Relaxed crystal structures

NaLuTe2 (P-3m1), relaxed in r2SCAN+rVV10:
{"group": "P-3m1", "cell": {"a": 4.291, "c": 7.577}, "sites": [["Lu", "1a", 0, 0, 0], ["Na", "1b", 0, 0, 0.5], ["Te", "2d", "1/3", "2/3", 0.2293]]}

NaLuSe2 (P-3m1), relaxed in r2SCAN+rVV10:
{"group": "P-3m1", "cell": {"a": 3.989, "c": 7.094}, "sites": [["Lu", "1a", 0, 0, 0], ["Na", "1b", 0, 0, 0.5], ["Se", "2d", "1/3", "2/3", 0.2259]]}

NaLuTe2 (P63/mmc), relaxed in r2SCAN+rVV10:
{"group": "P6_3/mmc", "cell": {"a": 4.279, "c": 15.524}, "sites": [["Lu", "2a", 0, 0, 0], ["Na", "2b", 0, 0, 0.25], ["Te", "4f", "1/3", "2/3", 0.1121]]}

NaLuTe2 (I41/amd), relaxed in r2SCAN+rVV10:
{"group": "I4_1/amd", "origin": 1, "cell": {"a": 6.119, "c": 12.573}, "sites": [["Lu", "4a", 0, 0, 0], ["Na", "4b", 0, 0, 0.5], ["Te", "8e", 0, 0, 0.2378]]}
